Relaxed surfaces of Ni2GaO4 (Imma)

Miller indices refer to the conventional cell with roughly a = 5.8 Å, b = 11.7 Å, c = 8.2 Å. A slab's termination, or an adsorbate's site, needn't be the most stable one. Unless it was free, the lattice is the bulk crystal's, which may come from another functional.

A (001) slab (12 Ga, 24 Ni and 48 O atoms, net moment 12 μB), relaxed in r2SCAN with the first 39 atoms held:
84
Lattice="5.761 0 0 0 11.8264 0 0 0 26.4377" pbc="T T F"
O 2.881 8.87 11.05
O 2.88 6.018 11.199
O 2.88 11.722 11.199
O 2.89 2.957 11.314
O 5.756 2.957 11.328
Ni 1.443 7.424 11.321
Ni 4.323 7.421 11.321
Ni 1.443 10.316 11.321
Ni 4.323 10.319 11.321
O 0.005 6.018 11.443
O 0.005 11.722 11.443
O 0.004 8.87 11.592
Ga 2.886 1.399 12.294
Ga 2.886 4.515 12.294
Ni 0.01 2.957 13.214
O 1.355 1.472 13.348
O 1.355 4.441 13.348
O 1.336 7.37 13.347
O 1.336 10.37 13.347
Ni 0 0 13.351
O 4.425 1.456 13.355
O 4.425 4.457 13.355
Ni 0 5.913 13.351
O 4.406 7.385 13.354
O 4.406 10.354 13.354
Ni 5.751 8.87 13.488
Ga 2.875 7.312 14.408
Ga 2.875 10.428 14.408
O 5.757 2.957 15.11
O 5.756 0.105 15.259
O 5.756 5.809 15.259
Ni 1.438 1.508 15.381
Ni 4.318 1.51 15.381
Ni 1.438 4.406 15.381
Ni 4.318 4.403 15.381
O 0.005 8.87 15.374
O 2.871 8.87 15.388
O 2.881 0.105 15.503
O 2.881 5.809 15.503
O 5.661 2.957 7.076
O 5.694 0.259 7.172
O 5.694 5.655 7.172
Ni 1.392 1.507 7.346
Ni 4.355 1.54 7.343
Ni 1.392 4.406 7.346
Ni 4.355 4.373 7.343
O 5.749 8.87 7.339
O 2.962 0.322 7.44
O 3.049 2.957 7.379
O 2.962 5.591 7.44
Ga 5.728 7.256 8.12
Ga 5.728 10.484 8.12
Ni 2.856 8.87 9.114
O 1.566 7.262 9.218
O 4.171 7.286 9.245
O 1.566 10.477 9.218
O 4.171 10.454 9.245
Ni 2.899 0.039 9.275
O 1.574 1.435 9.318
O 4.234 1.422 9.344
O 1.574 4.478 9.318
O 4.234 4.491 9.344
Ni 2.899 5.874 9.275
Ni 2.916 2.957 9.423
Ga 0.033 1.383 10.376
Ga 0.033 4.53 10.376
O 2.888 2.957 15.588
Ga 0.002 7.336 16.415
Ga 0.002 10.403 16.415
Ni 2.884 8.87 17.302
Ni 2.884 6.052 17.421
Ni 2.884 11.688 17.421
O 1.584 1.365 17.534
O 4.183 1.361 17.53
O 1.584 4.548 17.534
O 4.183 4.552 17.53
O 1.576 7.438 17.458
O 4.194 7.442 17.46
O 1.576 10.302 17.458
O 4.194 10.298 17.46
Ni 2.885 2.957 17.552
Ga 0.003 1.585 18.333
Ga 0.003 4.328 18.333
O 5.757 2.957 19.491

A (013) slab (16 Ga, 32 Ni and 64 O atoms, net moment 20.2 μB), relaxed in r2SCAN with the first 47 atoms held:
112
Lattice="5.761 0 0 -2.8757 18.1983 0 0 0 24.5468" pbc="T T F"
Ni 2.875 3.757 10.428
O 2.89 12.962 10.437
O 1.53 5.234 10.629
O 4.221 5.251 10.626
Ni -1.433 14.359 10.632
Ni 1.447 14.357 10.631
O 0.005 15.83 10.69
Ga 0.01 11.307 10.931
Ga 0 2.033 10.977
Ni 2.885 6.67 10.954
O 2.89 15.709 11.218
O 1.549 8.089 11.283
O 4.24 8.106 11.279
Ni -1.433 17.179 11.277
Ni 1.447 17.182 11.277
O 2.88 0.378 11.472
Ni 2.895 9.583 11.48
O 0.005 0.324 11.709
Ga 0 5.071 11.673
O -1.521 11 11.942
O 1.549 11.013 11.952
O -0.005 3.333 12.28
O 2.89 3.336 12.267
Ni 2.885 12.434 12.273
O -1.54 13.855 12.595
O 1.53 13.869 12.605
O 2.88 6.346 12.837
Ga 2.886 1.599 12.874
O 0.005 6.292 13.075
Ni 2.875 15.286 13.066
Ni 1.443 7.689 13.27
Ni 4.323 7.687 13.269
O 2.881 9.16 13.328
O -1.54 16.779 13.264
O 1.53 16.762 13.267
Ni 0 0 13.593
Ga 2.886 4.637 13.569
Ga 0 13.562 13.616
O 1.355 1.436 13.918
O 4.425 1.419 13.921
O 0.004 9.039 13.857
Ni -1.438 10.512 13.916
Ni 1.443 10.509 13.915
Ni 0.01 2.913 14.119
O 2.88 11.907 14.11
O 0.005 11.852 14.348
Ga 0 16.599 14.311
O 2.852 16.782 7.007
O -1.361 9.298 7.323
O 1.4 9.319 7.313
O -0.003 1.702 7.632
Ni 0.011 10.334 7.794
O 2.876 1.67 7.901
Ga 2.875 15.25 7.868
O -1.256 11.894 8.019
O 1.264 11.903 8.02
Ni 1.418 2.867 8.071
Ni 4.337 2.869 8.072
O -0.005 4.162 8.099
Ga 2.89 8.772 8.248
Ga 2.864 18.14 8.226
Ni 0 13.228 8.338
O 2.861 4.136 8.408
O -1.303 14.684 8.53
O 1.288 14.693 8.528
Ni 1.39 5.695 8.713
Ni 4.395 5.693 8.706
Ni -0.017 16.297 8.811
O 0.011 6.975 8.876
O 2.889 6.976 8.859
Ga 2.886 11.73 8.984
O -1.376 17.735 9.276
O 1.303 17.787 9.254
Ni 2.869 0.956 9.63
O 0.024 9.978 9.694
O 2.895 10.005 9.673
O 1.556 2.311 9.989
O 4.234 2.361 9.987
Ga 0.012 8.234 10.206
O 0.002 13.035 10.296
O 1.331 4.372 14.582
O 4.442 4.364 14.558
Ni 0 5.713 14.924
O -0.003 14.878 14.89
O 2.887 14.852 14.928
O 1.346 7.059 15.297
O 4.456 7.077 15.27
Ga 2.892 13.11 15.575
Ni 0.022 8.552 15.732
O -0.001 17.885 15.697
Ni 1.495 1.089 15.843
O 2.917 17.881 15.753
Ni 4.314 1.056 15.877
O -1.285 10.133 16.027
O 1.315 10.136 16.024
O -0.047 2.501 16.118
Ga 2.924 6.69 16.347
Ni 0.012 11.585 16.264
Ga 2.907 16.089 16.318
O 2.964 2.423 16.469
Ni 1.485 3.839 16.506
Ni 4.318 3.807 16.484
O -1.277 12.933 16.589
O 1.305 12.934 16.591
O -0.07 5.05 16.655
Ga 2.895 9.581 16.682
Ni 0.017 14.349 16.766
O 2.971 4.978 16.979
O -1.318 15.665 17.298
O 1.369 15.664 17.296
Ni 0.031 16.945 17.297
O 2.901 8.055 17.55

A (130) slab (16 Ga, 32 Ni and 64 O atoms, net moment 19.1 μB), relaxed in r2SCAN with the first 39 atoms held:
112
Lattice="8.1199 0 0 4.0498 10.471 0 0 0 27.0899" pbc="T T F"
O 8.118 7.814 11.187
O 10.268 5.778 11.432
Ni 4.057 5.717 11.517
O 5.965 5.655 11.601
O 8.115 3.619 11.846
Ni 6.088 3.675 11.95
O 4.062 3.791 11.964
Ga 5.11 8.88 11.987
O 2.023 1.676 12.334
O 6.361 1.672 12.331
Ni 8.257 1.661 12.324
Ga 9.174 4.923 12.669
O 8.108 10.043 12.693
Ni 10.141 10.134 12.712
O 4.055 10.184 12.79
Ni 8.113 8.094 13.143
O 10.021 8.15 13.055
O 6.205 8.037 13.231
O 4.052 6.003 13.497
Ga 3.003 0.793 13.618
Ni 6.085 6.054 13.574
O 8.118 6.144 13.593
O 2.033 4.041 13.952
O 5.816 4.045 13.955
Ni 3.92 4.055 13.962
O 8.115 1.925 14.322
Ni 6.088 2.042 14.337
Ga 2.996 7.307 14.3
O 4.062 2.097 14.44
O 6.212 0.061 14.685
Ni 0 0 14.77
O 5.958 10.41 14.855
O 8.108 8.374 15.1
Ga 9.174 3.164 15.24
Ni 6.082 8.429 15.203
O 4.055 8.546 15.217
O 6.354 6.426 15.585
Ni 8.25 6.416 15.578
O 10.136 6.43 15.587
O 8.04 6.578 6.804
O 6.223 4.261 7.238
Ni 8.099 4.86 7.455
O 1.872 4.784 7.572
O 3.904 2.87 7.829
Ga 6.575 2.501 7.854
Ni 2.055 2.939 7.92
O 8.328 3.026 7.854
Ga 7.515 7.825 7.907
O 2.074 1.061 8.124
O 5.946 0.849 8.152
Ni 3.975 0.934 8.273
O 8.214 9.382 8.493
Ga 4.888 4.272 8.559
O 4.045 9.271 8.638
Ni 10.226 9.385 8.691
O 6.103 7.303 8.99
Ni 4.194 7.484 9.129
O 10.436 7.475 9.159
Ga 1.034 0.159 9.362
Ni 10.141 5.427 9.399
O 4.042 5.605 9.423
O 8.145 5.324 9.456
O 6.08 3.219 9.709
O 2.04 3.423 9.841
Ni 8.184 3.359 9.928
O 4.051 1.135 10.26
Ni 6.068 1.252 10.324
O 8.09 1.369 10.318
Ga 7.047 6.494 10.387
O 6.084 9.712 10.651
Ni 7.969 9.727 10.692
O 9.865 9.736 10.688
Ga 3.057 2.51 11.055
O 4.052 7.631 11.134
Ni 10.168 7.755 11.096
Ga 9.178 9.677 15.923
O 4.058 4.256 16.021
Ni 6.1 4.403 15.981
O 8.127 4.48 16.021
O 5.95 2.416 16.347
Ni 4.064 2.371 16.408
O 2.173 2.346 16.483
Ni 2.011 0.346 16.791
O 8.108 0.321 16.759
O 4.047 0.492 16.774
Ga 2.984 5.529 16.839
O 5.836 8.797 17.126
Ni 3.939 8.815 17.193
O 10.147 8.834 17.235
O 4.094 6.79 17.605
Ni 6.124 6.815 17.634
Ga 7.002 1.531 17.713
O 8.151 6.67 17.673
Ni 8.125 4.67 17.983
O 6.189 4.812 18.013
O 1.964 4.626 18.173
Ni 1.917 2.586 18.427
O 8.145 2.811 18.439
O 3.948 2.624 18.599
Ga 9.126 8.037 18.568
O 2.25 0.616 18.751
Ni 4.148 0.684 18.776
O 5.917 0.822 18.979
Ga 4.845 4.151 19.005
O 4.205 9.05 19.064
Ni 6.085 9.209 19.117
O 7.967 9.318 19.229
Ni 4.102 7.279 19.547
O 5.931 7.421 19.507
Ni 2.19 5.442 19.82
O 10.311 7.28 19.792
O 4.066 5.374 20.103

A (110) slab (12 Ga, 24 Ni and 48 O atoms, net moment 14 μB), relaxed in r2SCAN with the first 39 atoms held:
84
Lattice="7.7278 0 0 3.4654 6.9112 0 0 0 29.604" pbc="T T F"
O 6.049 3.745 11.462
O 0.534 0.331 11.649
Ni 4.983 5.468 11.579
Ga 8.257 6.346 11.603
Ni 2.144 1.33 12.212
O 8.951 3.004 12.169
O 6.53 6.567 12.256
O 3.753 2.329 12.776
Ga 7.224 3.225 12.821
Ni 2.77 4.103 12.846
O 9.432 5.826 12.963
Ni 7.541 0.054 13.516
O 6.545 1.655 13.501
O 4.269 5.348 13.505
O 1.52 0.951 14.075
Ga 4.839 1.755 14.186
O 7.183 4.44 14.229
Ni 6.057 6.135 14.167
O 2.165 3.875 14.754
Ni 8.812 5.451 14.802
O 4.266 0.115 14.85
Ga 1.592 2.236 15.418
Ni 3.84 4.767 15.437
O 10.441 6.461 15.375
O 4.912 3.039 15.529
O 7.615 2.335 16.103
Ni 6.618 3.937 16.088
O 5.628 5.553 16.099
O 8.193 5.075 16.641
Ga 6.936 0.765 16.783
O 2.678 1.661 16.828
Ni 7.127 6.798 16.758
O 3.367 4.334 17.348
O 5.208 0.986 17.435
Ni 4.288 2.66 17.392
O 5.897 3.659 17.955
Ga 9.367 4.555 18.001
Ni 4.914 5.433 18.025
O 0.382 0.245 18.142
O 6.804 1.75 6.837
Ni 7.822 0.218 7.256
O 1.664 1.117 7.541
Ni 8.368 2.81 7.693
Ga 5.386 1.785 7.921
O 7.383 4.505 7.954
O 4.378 0.29 8.111
O 2.108 4.029 8.348
Ni 8.808 5.564 8.416
O 10.468 6.497 8.833
Ga 2.695 0.461 8.927
O 5.003 3.187 8.954
Ni 3.826 4.788 9.016
O 7.728 2.459 9.56
Ni 6.674 4.146 9.634
O 5.508 5.753 9.58
Ga 7.195 0.86 10.28
O 2.792 1.704 10.311
Ni 9.41 3.408 10.255
O 8.29 5.078 10.286
O 5.449 0.96 10.812
Ni 4.461 2.613 10.898
O 3.456 4.277 10.916
Ni 1.983 1.385 18.703
O 6.414 6.66 18.666
O 8.734 3.02 18.77
O 9.323 5.926 19.241
Ni 4.789 0.607 19.266
O 3.713 2.221 19.279
Ga 6.982 3.229 19.373
O 6.464 1.542 19.942
O 4.366 5.141 20.028
Ni 10.981 6.796 19.951
O 1.458 0.86 20.577
Ni 6.061 6.098 20.585
O 7.222 4.517 20.681
Ga 3.823 3.474 20.755
O 4.418 0.122 21.04
Ni 8.83 5.388 21.11
O 2.052 3.734 21.418
O 10.245 6.484 21.627
Ga 8.696 2.273 21.656
Ni 5.845 1.23 21.824
O 4.802 2.681 22.03
O 7.274 2.036 22.652
